Relaxed point defects in Ag2CdGeSe4 (I-42m)

Each is one defect in a periodic cell, named by the atoms that it adds and removes. Nearby atoms may have rearranged, and its site needn't be the most stable one. Unless it was free, the lattice is the bulk crystal's, which may come from another functional.

Ge in place of one Se atom (Ag12Cd6Ge7Se23, charge -1, atomic moments summing to 0.6 μB), relaxed in r2SCAN:
48
Lattice="2.9457 -8.8371 -6.0957 2.9457 8.8371 -6.0957 8.8371 -2.9457 6.0957" pbc="T T T"
Cd 5.876 -0.018 -12.14
Ag 5.886 -2.867 -9.112
Ge 7.259 1.365 -7.792
Se 7.221 -4.574 -7.586
Se 4.468 -1.403 -7.483
Se 10.351 -1.346 -7.543
Se 4.554 4.487 -7.531
Ge 5.956 0.053 -6.213
Cd 8.701 2.798 -6.203
Ge 5.892 -5.899 -6.112
Cd 8.754 -2.963 -6.07
Ge 11.728 -0.017 -6.078
Ge 5.902 5.849 -6.065
Cd 2.953 2.889 -6.048
Se 7.311 -7.19 -4.687
Se 4.595 -4.515 -4.672
Se 10.457 -4.519 -4.663
Se 4.56 1.3 -4.651
Se 7.195 -1.351 -4.649
Se 13.126 -1.32 -4.643
Se 10.458 1.378 -4.641
Se 7.292 4.563 -4.633
Se 4.578 7.242 -4.637
Ag 5.937 -8.779 -3.108
Ag 2.978 -5.852 -3.083
Ag 8.85 -0.016 -3.104
Ag 5.9 2.943 -3.11
Ag 8.868 -5.817 -3.009
Ag 5.934 -2.943 -2.993
Ag 11.828 -2.937 -3.019
Ag 2.958 0.005 -3.044
Ag 11.803 2.918 -2.991
Ag 8.821 5.945 -3.006
Se 10.139 -7.537 -1.451
Se 7.5 1.596 -1.475
Se 7.48 -4.308 -1.376
Se 4.268 -1.622 -1.441
Se 10.17 -1.594 -1.436
Se 1.582 1.581 -1.432
Se 10.173 4.294 -1.441
Cd 11.715 -5.932 0.009
Ge 8.839 -2.952 0.009
Cd 5.907 -0.027 -0.036
Ge 8.825 2.934 -0.002
Se 10.205 1.633 1.445
Se 10.164 -4.291 1.479
Se 7.505 -1.59 1.457
Ag 8.868 0.023 3.043

Ge in place of one Ag atom (Ag11Cd6Ge7Se24, charge +3), loosely relaxed in r2SCAN:
48
Lattice="2.9457 -8.8371 -6.0957 2.9457 8.8371 -6.0957 8.8371 -2.9457 6.0957" pbc="T T T"
Ag 5.945 -3.008 -9.126
Ge 5.878 2.947 -9.144
Se 7.139 1.382 -7.712
Se 4.6 4.458 -7.716
Se 4.528 -1.463 -7.535
Se 10.473 -1.358 -7.505
Se 7.158 -4.574 -7.417
Cd 8.844 -2.973 -6.071
Ge 5.732 -0.026 -6.093
Cd 3.033 8.737 -6.073
Ge 5.9 -6.036 -6.042
Se 10.527 -4.497 -4.657
Se 7.212 -1.281 -4.727
Se 10.334 1.323 -4.675
Se 4.533 1.413 -4.656
Se 7.274 4.493 -4.653
Se 4.612 7.106 -4.665
Se 7.295 -7.244 -4.574
Se 4.484 -4.604 -4.454
Se 13.185 -1.288 -4.475
Ag 5.93 -8.882 -3.079
Ag 8.962 -5.846 -3.064
Ag 2.895 0.089 -3.061
Ag 11.702 2.9 -3.119
Ag 11.818 -2.998 -2.965
Ag 5.911 -2.834 -3.042
Ag 8.73 0.008 -3.017
Ag 5.854 3.009 -2.99
Se 7.519 -4.272 -1.532
Se 10.124 -1.624 -1.515
Se 4.279 -1.522 -1.477
Se 10.231 -7.509 -1.449
Se 1.524 1.614 -1.403
Se 7.474 1.658 -1.444
Se 10.235 4.296 -1.441
Cd 5.952 -5.808 -0.065
Ge 8.808 -8.735 -0.023
Ge 3.105 -2.953 -0.018
Ge 8.812 -2.942 -0.016
Cd 11.674 -0.094 -0.033
Cd 5.945 0.01 0.014
Ge 8.874 2.95 -0.011
Cd 11.664 -5.852 0.056
Se 7.488 -1.614 1.444
Se 10.246 1.617 1.411
Se 10.138 -4.248 1.483
Ag 8.865 0.02 2.957
Ag 5.917 -2.96 3.058

Ge in place of one Ag atom (Ag11Cd6Ge7Se24, charge +1), relaxed in r2SCAN:
48
Lattice="2.9457 -8.8371 -6.0957 2.9457 8.8371 -6.0957 8.8371 -2.9457 6.0957" pbc="T T T"
Ag 5.921 -2.951 -9.133
Se 7.27 -4.555 -7.571
Se 4.558 -1.352 -7.554
Se 10.408 -1.33 -7.55
Se 7.253 1.3 -7.484
Se 4.472 4.547 -7.47
Ge 5.925 -5.91 -6.154
Cd 8.838 -2.96 -6.085
Ge 5.904 5.895 -6.053
Ge 5.867 -0.056 -6.044
Cd 8.867 2.96 -6.04
Se 7.255 -7.202 -4.662
Se 4.567 -4.517 -4.735
Se 10.487 -4.512 -4.651
Se 13.124 -1.368 -4.7
Se 7.221 -1.388 -4.615
Se 4.563 1.332 -4.626
Se 10.442 1.314 -4.624
Se 7.251 4.562 -4.625
Se 4.551 7.251 -4.64
Ag 5.904 -8.795 -3.095
Ag 8.881 -5.851 -3.083
Ag 5.935 2.93 -3.058
Ge 2.953 -5.871 -3.038
Ag 5.857 -2.983 -3.002
Ag 11.799 -2.917 -3.008
Ag 2.948 0.01 -3.037
Ag 8.802 -0.002 -3.038
Se 10.165 -7.499 -1.473
Se 1.587 1.619 -1.481
Se 10.177 4.275 -1.469
Se 7.49 -4.327 -1.448
Se 4.259 -1.616 -1.442
Se 10.146 -1.616 -1.45
Se 7.489 1.592 -1.429
Cd 11.724 -5.851 -0.056
Cd 0.039 -0.046 -0.069
Ge 8.808 -8.814 -0.035
Ge 8.814 -2.963 0
Cd 5.882 -0.018 0.003
Ge 8.843 2.942 0.001
Cd 11.706 -0.078 0.066
Se 10.187 -4.274 1.446
Se 7.493 -1.607 1.442
Se 10.194 1.629 1.461
Ag 8.848 -5.889 3.013
Ag 8.833 0.019 3.011
Ag 5.905 -2.909 3.069

Ge in place of one Ag atom (Ag11Cd6Ge7Se24, charge +2, atomic moments summing to 0.7 μB), relaxed in r2SCAN:
48
Lattice="2.9457 -8.8371 -6.0957 2.9457 8.8371 -6.0957 8.8371 -2.9457 6.0957" pbc="T T T"
Ag 5.941 -2.97 -9.133
Se 7.202 1.326 -7.585
Se 4.528 4.509 -7.579
Se 7.223 -4.569 -7.508
Se 4.543 -1.408 -7.549
Se 10.435 -1.341 -7.525
Ge 5.913 -5.964 -6.104
Cd 8.842 -2.973 -6.082
Ge 5.804 -0.044 -6.07
Se 10.515 -4.499 -4.655
Se 7.214 -1.346 -4.672
Se 4.584 7.189 -4.655
Se 7.279 -7.216 -4.625
Se 4.544 -4.545 -4.615
Se 13.135 -1.331 -4.598
Se 10.383 1.321 -4.647
Se 4.551 1.365 -4.639
Se 7.264 4.537 -4.636
Ag 5.925 -8.828 -3.089
Ag 8.923 -5.837 -3.083
Ge 2.942 -5.88 -3.045
Ag 5.886 -2.92 -3.011
Ag 11.804 -2.946 -2.974
Ag 8.759 -0.003 -3.035
Ag 2.918 0.053 -3.042
Ag 5.913 2.958 -3.029
Se 10.188 -7.503 -1.463
Se 7.505 -4.308 -1.483
Se 4.265 -1.574 -1.463
Se 10.126 -1.617 -1.475
Se 10.212 4.284 -1.453
Se 1.551 1.625 -1.446
Se 7.485 1.617 -1.429
Ge 8.806 -8.776 -0.023
Cd 11.696 -5.857 -0.007
Cd 5.924 -5.848 -0.005
Ge 3.023 -2.951 0.01
Ge 8.812 -2.959 -0.003
Cd 0.056 -0.061 -0.021
Cd 11.69 -0.09 0.023
Cd 5.907 -0.013 0.01
Ge 8.861 2.945 -0.005
Se 7.488 -1.616 1.445
Se 10.224 1.626 1.44
Se 10.17 -4.264 1.464
Ag 8.809 -5.914 2.991
Ag 8.838 0.025 2.978
Ag 5.915 -2.931 3.08

Ge in place of one Cd atom (Ag12Cd5Ge7Se24, charge +2), relaxed in r2SCAN:
48
Lattice="2.9457 -8.8371 -6.0957 2.9457 8.8371 -6.0957 8.8371 -2.9457 6.0957" pbc="T T T"
Ag 5.91 -2.893 -9.096
Ag 8.792 0.023 -9.139
Ag 5.91 2.903 -9.095
Se 7.132 -4.657 -7.556
Se 10.4 -1.403 -7.583
Se 4.505 4.543 -7.571
Se 4.531 -1.341 -7.518
Se 7.234 1.335 -7.47
Cd 8.759 -3.003 -6.113
Ge 5.87 -0.024 -6.052
Cd 2.949 2.89 -6.095
Ge 5.843 -5.931 -5.997
Cd 8.837 2.94 -6.032
Se 13.286 -1.474 -4.749
Se 4.406 7.373 -4.736
Se 7.255 -7.256 -4.633
Se 4.515 -4.554 -4.613
Se 10.444 -4.513 -4.625
Se 7.243 -1.359 -4.636
Se 10.541 1.264 -4.641
Se 4.561 1.354 -4.603
Se 7.167 4.65 -4.632
Ag 11.834 -2.919 -3.057
Ag 2.904 -0.012 -3.098
Ag 8.828 0.022 -3.066
Ag 8.847 -5.865 -3.032
Ag 5.899 -2.934 -3.037
Ag 5.918 2.965 -3.039
Se 10.202 -7.531 -1.505
Se 4.283 -1.554 -1.481
Se 10.186 -1.596 -1.498
Se 7.594 1.7 -1.463
Se 7.459 -4.318 -1.444
Se 1.459 1.427 -1.37
Se 10.296 4.424 -1.365
Ge 8.841 -8.875 -0.109
Ge 8.852 -2.962 -0.058
Ge 2.934 -2.923 -0.097
Cd 11.768 -5.914 -0.015
Cd 5.937 0.037 -0.045
Ge 11.771 5.875 -0.012
Ge 8.869 2.954 0.112
Se 10.173 -4.298 1.4
Se 7.529 -1.584 1.372
Se 10.243 1.598 1.493
Ag 8.835 -5.837 3.032
Ag 5.955 -2.893 3.001
Ag 8.87 -0.061 3.027
